Relaxed structures from a DFT study of Al(CH3)2Cl adsorbed on Al/Co-terminated CoAl(110)

They can include metastable forms and reference structures, such as a clean host or a free molecule. Learned potentials proposed many of the starting structures, and made any amorphous part.

A slab (Al33C2ClCo32H6), relaxed in rev-vdW-DF2 with the first 32 atoms held:
74
Lattice="9.8332 0 0 -3.2777 9.2708 0 0 0 25" pbc="T T F"
Al 0 0 6
Co 2.458 0 6
Al 4.917 0 6
Co 7.375 0 6
Co -0.819 2.318 6
Al 1.639 2.318 6
Co 4.097 2.318 6
Al 6.555 2.318 6
Al -1.639 4.635 6
Co 0.819 4.635 6
Al 3.278 4.635 6
Co 5.736 4.635 6
Co -2.458 6.953 6
Al 0 6.953 6
Co 2.458 6.953 6
Al 4.917 6.953 6
Co 0.819 1.159 8.007
Al 3.278 1.159 8.007
Co 5.736 1.159 8.007
Al 8.194 1.159 8.007
Al 0 3.477 8.007
Co 2.458 3.477 8.007
Al 4.917 3.477 8.007
Co 7.375 3.477 8.007
Co -0.819 5.794 8.007
Al 1.639 5.794 8.007
Co 4.097 5.794 8.007
Al 6.555 5.794 8.007
Al -1.639 8.112 8.007
Co 0.819 8.112 8.007
Al 3.278 8.112 8.007
Co 5.736 8.112 8.007
Co 2.443 0.009 10.011
Co -0.806 2.306 10.011
Al 1.636 2.314 10.036
Co 4.091 2.322 9.993
Al 6.551 2.32 10.009
Co 0.826 4.631 9.993
Al 3.283 4.643 10.023
Co 5.735 4.638 9.997
Al 8.192 4.637 10.009
Al 0.004 6.95 10.009
Co 2.46 6.953 9.997
Al 4.917 6.954 10.015
Co 7.374 6.953 9.993
Al 1.641 9.269 10.009
Co 4.097 9.27 9.993
Al 0.001 0.002 10.053
Co 5.731 1.163 11.928
Co 2.469 3.491 11.932
Co 7.375 3.475 11.927
Co -0.814 5.792 11.928
Co 0.818 8.111 11.927
Co 4.113 5.817 11.951
Co 5.733 8.108 11.98
Al 3.319 1.142 12.096
Co 0.842 1.191 12.084
Al 8.164 1.151 12.098
Al -0.03 3.51 12.096
Al 4.926 3.487 12.138
Al 1.646 5.807 12.139
Al -1.637 8.081 12.098
Al 6.562 5.797 12.156
Al 3.277 8.119 12.156
Cl 1.149 1.627 14.318
Al 6.31 8.932 14.305
H 7.56 1.288 14.877
H -1.326 7.551 14.888
C 8.014 0.373 15.291
C -2.34 7.681 15.298
H 3.941 8.882 15.347
H 7.033 6.681 15.354
H 8.343 0.605 16.319
H -2.233 8.068 16.326

A slab (Al33C2ClCo32H6), relaxed in rev-vdW-DF2 with the first 32 atoms held:
74
Lattice="9.8332 0 0 -3.2777 9.2708 0 0 0 25" pbc="T T F"
Al 0 0 6
Co 2.458 0 6
Al 4.917 0 6
Co 7.375 0 6
Co -0.819 2.318 6
Al 1.639 2.318 6
Co 4.097 2.318 6
Al 6.555 2.318 6
Al -1.639 4.635 6
Co 0.819 4.635 6
Al 3.278 4.635 6
Co 5.736 4.635 6
Co -2.458 6.953 6
Al 0 6.953 6
Co 2.458 6.953 6
Al 4.917 6.953 6
Co 0.819 1.159 8.007
Al 3.278 1.159 8.007
Co 5.736 1.159 8.007
Al 8.194 1.159 8.007
Al 0 3.477 8.007
Co 2.458 3.477 8.007
Al 4.917 3.477 8.007
Co 7.375 3.477 8.007
Co -0.819 5.794 8.007
Al 1.639 5.794 8.007
Co 4.097 5.794 8.007
Al 6.555 5.794 8.007
Al -1.639 8.112 8.007
Co 0.819 8.112 8.007
Al 3.278 8.112 8.007
Co 5.736 8.112 8.007
Co 2.467 0.007 10.016
Co 7.361 0.004 9.989
Al 9.818 0.004 10.006
Al 1.633 2.325 10.005
Co 4.096 2.303 10.008
Al 6.554 2.321 10.012
Co 9.003 2.326 9.998
Al 3.293 4.626 10.004
Co 5.748 4.629 10.002
Co 0.814 4.656 10.002
Co -2.443 6.944 10.002
Co 2.456 6.947 9.99
Al 4.922 6.947 9.999
Al 0.005 6.965 10.027
Al 1.623 9.251 10.049
Al -1.633 4.644 10.05
Co 0.78 1.188 11.919
Co 2.441 3.49 11.911
Co 4.121 5.793 11.925
Co 5.71 8.1 11.92
Co 5.725 1.149 11.965
Co 7.357 3.454 11.957
Co -0.795 5.902 12.038
Al -0.009 3.501 12.094
Al 1.713 5.785 12.099
Al 6.561 5.796 12.131
Co 0.756 8.05 12.089
Al 3.281 8.093 12.068
Al -1.724 8.179 12.065
Al 8.164 1.134 12.157
Al 3.238 1.182 12.202
Al 4.899 3.458 12.151
C 0.344 6.683 13.689
H -0.602 6.011 13.802
Al 5.225 0.434 14.106
H 1.116 6.112 14.25
H 0.086 7.533 14.342
Cl 3.257 1.219 14.884
H 3.841 8.44 15.344
C 2.903 8.935 15.638
H 2.274 8.204 16.171
H 6.429 0.465 16.353

A slab (Al33C2ClCo32H6), relaxed in rev-vdW-DF2 with the first 32 atoms held:
74
Lattice="9.8332 0 0 -3.2777 9.2708 0 0 0 25" pbc="T T F"
Al 0 0 6
Co 2.458 0 6
Al 4.917 0 6
Co 7.375 0 6
Co -0.819 2.318 6
Al 1.639 2.318 6
Co 4.097 2.318 6
Al 6.555 2.318 6
Al -1.639 4.635 6
Co 0.819 4.635 6
Al 3.278 4.635 6
Co 5.736 4.635 6
Co -2.458 6.953 6
Al 0 6.953 6
Co 2.458 6.953 6
Al 4.917 6.953 6
Co 0.819 1.159 8.007
Al 3.278 1.159 8.007
Co 5.736 1.159 8.007
Al 8.194 1.159 8.007
Al 0 3.477 8.007
Co 2.458 3.477 8.007
Al 4.917 3.477 8.007
Co 7.375 3.477 8.007
Co -0.819 5.794 8.007
Al 1.639 5.794 8.007
Co 4.097 5.794 8.007
Al 6.555 5.794 8.007
Al -1.639 8.112 8.007
Co 0.819 8.112 8.007
Al 3.278 8.112 8.007
Co 5.736 8.112 8.007
Al 0.004 0.003 10.045
Co 2.436 0.008 10.005
Co -0.802 2.307 10.008
Co 4.08 2.338 10.009
Al 6.557 2.319 10.003
Co 0.836 4.621 10.001
Co 5.732 4.635 9.991
Al 8.188 4.639 10.006
Co 2.468 6.949 9.981
Al 4.921 6.95 10.008
Al -0.002 6.952 10
Co 7.372 6.956 9.989
Al 1.651 9.262 10.005
Co 4.104 9.265 9.985
Al 1.64 2.321 10.091
Al 3.277 4.628 10.057
Co 5.767 1.157 11.923
Co 7.386 3.465 11.925
Co -0.804 5.788 11.92
Co 4.135 5.815 11.942
Co 0.833 8.08 11.923
Co 5.731 8.076 11.935
Al 3.356 1.104 11.989
Al 1.643 5.813 12.043
Co 0.847 1.118 12.128
Al 8.169 1.153 12.074
Al -0.026 3.502 12.052
Al 4.957 3.472 12.112
Al 6.583 5.775 12.149
Al -1.616 8.062 12.111
Al 3.277 8.112 12.145
Co 2.481 3.487 12.222
Al 2.2 2.094 14.135
C 2.268 4.222 14.285
H 1.611 5.108 14.258
Cl 0.154 1.198 14.458
H 3.252 4.545 14.649
H 1.793 3.731 15.185
H 3.445 0.281 15.455
C 3.36 1.375 15.544
H 4.376 1.795 15.468
H 2.962 1.602 16.547

A slab (Al33C2ClCo32H6), relaxed in rev-vdW-DF2 with the first 32 atoms held:
74
Lattice="9.8332 0 0 -3.2777 9.2708 0 0 0 25" pbc="T T F"
Al 0 0 6
Co 2.458 0 6
Al 4.917 0 6
Co 7.375 0 6
Co -0.819 2.318 6
Al 1.639 2.318 6
Co 4.097 2.318 6
Al 6.555 2.318 6
Al -1.639 4.635 6
Co 0.819 4.635 6
Al 3.278 4.635 6
Co 5.736 4.635 6
Co -2.458 6.953 6
Al 0 6.953 6
Co 2.458 6.953 6
Al 4.917 6.953 6
Co 0.819 1.159 8.007
Al 3.278 1.159 8.007
Co 5.736 1.159 8.007
Al 8.194 1.159 8.007
Al 0 3.477 8.007
Co 2.458 3.477 8.007
Al 4.917 3.477 8.007
Co 7.375 3.477 8.007
Co -0.819 5.794 8.007
Al 1.639 5.794 8.007
Co 4.097 5.794 8.007
Al 6.555 5.794 8.007
Al -1.639 8.112 8.007
Co 0.819 8.112 8.007
Al 3.278 8.112 8.007
Co 5.736 8.112 8.007
Al 4.922 0.008 10.023
Co 7.374 0.002 9.997
Al 9.831 0.002 10.009
Al 1.643 2.315 10.009
Co 4.099 2.318 9.997
Al 6.556 2.319 10.015
Co 9.013 2.318 9.993
Co 0.804 4.644 10.011
Al 3.28 4.634 10.009
Co 5.736 4.635 9.993
Co -2.445 6.942 10.011
Al -0.003 6.949 10.036
Co 2.452 6.958 9.993
Al 4.912 6.956 10.009
Co -0.813 9.267 9.993
Al -1.638 4.637 10.052
Co 0.825 1.157 11.928
Co 2.457 3.476 11.927
Co 4.093 5.799 11.928
Co 0.829 8.126 11.932
Co 5.735 8.111 11.927
Co 5.752 1.182 11.951
Co 7.373 3.474 11.98
Al 3.285 1.171 12.139
Al 0.003 3.446 12.098
Co -0.797 5.827 12.083
Al 1.681 5.777 12.096
Al 6.525 5.787 12.098
Al -1.67 8.146 12.096
Al 3.287 8.123 12.138
Al 8.201 1.161 12.156
Al 4.916 3.484 12.157
Al 7.957 4.307 14.302
Cl -0.477 6.274 14.313
H 0.324 2.929 14.883
H 5.935 5.94 14.876
C -0.689 3.06 15.296
C 6.388 5.025 15.291
H 8.685 2.059 15.355
H 5.591 4.265 15.35
H -0.58 3.449 16.323
H 6.719 5.257 16.318

A slab (Al33C2ClCo32H6), relaxed in rev-vdW-DF2 with the first 32 atoms held:
74
Lattice="9.8332 0 0 -3.2777 9.2708 0 0 0 25" pbc="T T F"
Al 0 0 6
Co 2.458 0 6
Al 4.917 0 6
Co 7.375 0 6
Co -0.819 2.318 6
Al 1.639 2.318 6
Co 4.097 2.318 6
Al 6.555 2.318 6
Al -1.639 4.635 6
Co 0.819 4.635 6
Al 3.278 4.635 6
Co 5.736 4.635 6
Co -2.458 6.953 6
Al 0 6.953 6
Co 2.458 6.953 6
Al 4.917 6.953 6
Co 0.819 1.159 8.007
Al 3.278 1.159 8.007
Co 5.736 1.159 8.007
Al 8.194 1.159 8.007
Al 0 3.477 8.007
Co 2.458 3.477 8.007
Al 4.917 3.477 8.007
Co 7.375 3.477 8.007
Co -0.819 5.794 8.007
Al 1.639 5.794 8.007
Co 4.097 5.794 8.007
Al 6.555 5.794 8.007
Al -1.639 8.112 8.007
Co 0.819 8.112 8.007
Al 3.278 8.112 8.007
Co 5.736 8.112 8.007
Al 0.004 0.003 10.045
Co 2.436 0.008 10.005
Co -0.802 2.307 10.008
Co 4.08 2.338 10.009
Al 6.557 2.319 10.002
Co 0.836 4.622 10.001
Co 5.732 4.635 9.991
Al 8.188 4.639 10.006
Co 2.468 6.949 9.981
Al 4.921 6.95 10.009
Al -0.002 6.952 10
Co 7.372 6.956 9.989
Al 1.651 9.262 10.005
Co 4.104 9.264 9.985
Al 1.64 2.322 10.091
Al 3.277 4.628 10.056
Co 5.767 1.156 11.922
Co 7.386 3.465 11.925
Co -0.805 5.787 11.92
Co 4.135 5.814 11.941
Co 0.833 8.08 11.923
Co 5.732 8.077 11.935
Al 3.357 1.103 11.989
Al 1.642 5.813 12.044
Co 0.847 1.118 12.128
Al 8.169 1.153 12.074
Al -0.026 3.502 12.053
Al 4.958 3.471 12.111
Al 6.583 5.775 12.149
Al -1.616 8.062 12.111
Al 3.277 8.111 12.145
Co 2.482 3.487 12.222
Al 2.203 2.096 14.134
C 2.271 4.226 14.282
H 1.601 5.102 14.259
Cl 0.156 1.203 14.457
H 3.254 4.561 14.636
H 1.81 3.732 15.188
H 3.459 0.281 15.436
C 3.367 1.373 15.538
H 4.38 1.799 15.469
H 2.967 1.586 16.543
